Relaxed surfaces of Sr6Fe4PbO10Br4Cl2 (P-4m2)

Miller indices refer to the conventional cell with roughly a = 5.6 Å, c = 17.1 Å. A slab's termination, or an adsorbate's site, needn't be the most stable one. Unless it was free, the lattice is the bulk crystal's, which may come from another functional.

A (001) slab (4 Br, 2 Cl, 4 Fe, 10 O, 1 Pb and 6 Sr atoms), relaxed in r2SCAN+U with the first 14 atoms held:
27
Lattice="5.6009 0 0 0 5.6009 0 0 0 29.9196" pbc="T T F"
Br 0 0 11.898
Cl 2.8 2.8 12.243
Sr 0 2.8 13.311
Sr 2.8 0 13.377
O 1.392 1.398 14.926
O 4.209 1.398 14.926
O 1.392 4.203 14.926
O 4.209 4.203 14.926
Fe 0 0 15.191
Fe 2.8 2.8 15.168
Sr 0 2.8 17.025
O 0 0 17.059
Sr 2.8 0 17.093
O 2.8 2.8 17.059
Br 2.8 0 7.764
Pb 0 0 8.658
Br 0 2.8 9.566
Fe 0 0 18.933
Fe 2.8 2.8 18.943
O 1.4 1.395 19.191
O 4.201 1.395 19.191
O 1.4 4.206 19.191
O 4.201 4.206 19.191
Sr 2.8 0 20.777
Sr 0 2.8 20.762
Cl 2.8 2.8 21.927
Br 0 0 22.237

A (100) slab (8 Br, 4 Cl, 8 Fe, 20 O, 2 Pb and 12 Sr atoms), relaxed in r2SCAN+U with the first 23 atoms held:
54
Lattice="5.6009 0 0 0 16.9281 0 0 0 26.6077" pbc="T T F"
Sr 0 0.034 11.898
O 2.8 0 11.898
Fe 2.8 1.891 11.898
Sr 0 3.747 11.898
Cl 2.8 4.816 11.898
Br 0 7.569 11.898
Cl 2.8 12.113 11.898
Sr 0 13.246 11.898
Fe 2.8 15.038 11.898
O 1.392 2.133 13.301
O 4.209 2.133 13.301
O 1.398 14.795 13.307
O 4.203 14.795 13.307
O 0 0 14.699
Fe 0 1.868 14.699
Sr 2.8 3.682 14.699
Br 0 5.161 14.699
Pb 0 8.464 14.699
Br 2.8 9.359 14.699
Br 0 11.768 14.699
Sr 2.8 13.181 14.699
Fe 0 15.06 14.699
Sr 2.8 16.894 14.699
O 1.571 1.981 8.013
O 4.058 14.884 7.995
Br 2.722 7.477 8.434
Br 5.519 5.074 8.8
Sr 2.71 3.796 9.029
Sr 2.809 0.004 9.051
Br 0.051 11.538 9.079
Sr 2.89 13.131 9.054
Fe 0.21 1.839 9.203
Pb 5.545 8.091 9.214
Fe 5.39 15.093 9.201
O 5.581 0.001 9.368
O 4.16 2.213 10.226
O 1.427 14.699 10.21
O 4.198 14.716 10.635
O 1.379 2.212 10.651
O 4.189 2.216 15.91
O 1.418 14.698 15.913
O 1.324 2.179 16.242
O 4.259 14.777 16.232
O 2.807 0.026 17.197
Fe 3.028 1.893 17.381
Br 5.56 7.629 17.36
Fe 2.572 15.099 17.379
Sr 0.007 0.075 17.526
Sr 5.523 3.867 17.606
Cl 2.722 4.626 17.622
Sr 0.066 13.225 17.606
Cl 2.872 12.331 17.693
O 4.419 1.984 18.551
O 1.178 15.052 18.55

A (113) slab (16 Br, 8 Cl, 16 Fe, 40 O, 4 Pb and 24 Sr atoms), relaxed in r2SCAN+U with the first 65 atoms held:
108
Lattice="7.9209 0 0 3.9604 20.6816 0 0 0 31.6652" pbc="T T F"
Cl 3.96 5.364 11.949
Br 1.98 1.972 11.988
Sr 9.901 15.732 11.968
Sr 5.941 15.786 12.006
Fe 3.96 13.109 12.547
Fe 7.921 13.128 12.56
O 5.933 13.329 12.696
O 9.909 13.325 12.703
Pb 3.96 0.102 13.095
Sr 5.941 10.416 13.075
Sr 9.901 10.471 13.114
O 1.973 7.557 13.493
O 5.948 7.562 13.486
Fe 3.96 7.758 13.629
Fe 7.921 7.777 13.642
Sr 1.98 5.1 14.183
Sr 5.941 5.154 14.221
Cl 7.921 15.522 14.24
Br 5.941 18.914 14.201
O 3.956 12.194 14.314
O 7.925 12.185 14.326
Br 3.96 15.805 14.438
O 3.96 9.305 14.715
O 7.921 9.305 14.715
Br 3.96 2.806 14.992
O 3.956 6.417 15.117
O 7.925 6.426 15.105
Cl 7.921 3.089 15.191
Sr 5.941 13.457 15.21
Sr 9.901 13.51 15.247
Br 9.901 20.379 15.23
Fe 7.921 10.834 15.788
Fe 3.96 10.853 15.801
O 5.948 11.049 15.944
O 9.894 11.054 15.938
Sr 1.98 8.14 16.317
Pb 3.96 18.509 16.336
Sr 5.941 8.195 16.356
O 1.988 5.286 16.728
O 5.933 5.282 16.735
Fe 3.96 5.501 16.884
Fe 7.921 5.483 16.871
Sr 5.941 2.825 17.425
Br 9.901 16.639 17.443
Sr 1.98 2.879 17.463
Cl 3.96 13.247 17.482
O 3.965 9.91 17.568
O 7.917 9.918 17.556
Br 7.921 13.529 17.68
O 3.96 7.03 17.957
O 7.921 7.03 17.957
Br 7.921 0.531 18.234
O 3.965 4.151 18.346
Cl 3.96 0.813 18.432
O 7.917 4.142 18.358
Sr 5.941 11.235 18.489
Sr 9.901 11.182 18.452
Br 5.941 18.103 18.471
Fe 3.96 8.559 19.03
Fe 7.921 8.578 19.043
O 1.988 8.774 19.186
O 5.933 8.779 19.179
Sr 1.98 5.92 19.597
Sr 5.941 5.865 19.559
Pb 7.921 16.233 19.578
Sr 5.958 10.042 7.87
Sr 1.968 10.071 7.871
Br 3.918 7.718 8.161
Cl 7.961 7.934 8.358
Br 6.121 4.664 8.702
O 3.969 11.181 8.655
O 7.917 11.246 8.701
Pb 7.917 2.725 9.846
O 1.983 9.919 10.23
O 5.942 9.885 10.212
Sr 5.988 12.696 10.172
Sr 9.85 12.672 10.173
Fe 7.917 10.027 10.408
Fe 3.968 10.065 10.385
Br 5.964 1.125 10.794
Sr 5.924 7.318 10.861
Sr 2.011 7.424 10.95
O 7.929 14.264 10.972
Br 8.022 17.905 10.971
O 3.965 14.454 11.065
O 3.971 11.551 11.514
O 7.913 11.486 11.587
Br 7.963 5.102 11.731
O 7.914 8.604 11.748
O 3.972 8.674 11.759
O 1.961 3.131 19.996
O 5.961 3.124 19.992
Fe 3.961 3.317 20.06
Fe 7.921 3.347 20.075
Br 6.027 14.511 20.524
O 3.958 7.76 20.783
Cl 7.94 11.056 20.777
O 7.916 5.015 20.881
O 7.92 7.865 20.851
Br 3.93 11.297 20.901
O 3.964 4.974 20.992
Sr 2.023 8.953 21.773
Sr 5.894 8.956 21.759
Fe 7.916 6.37 22.087
Fe 3.97 6.407 22.166
O 1.909 6.571 22.347
O 6.008 6.576 22.358
Cl 3.962 8.459 23.887
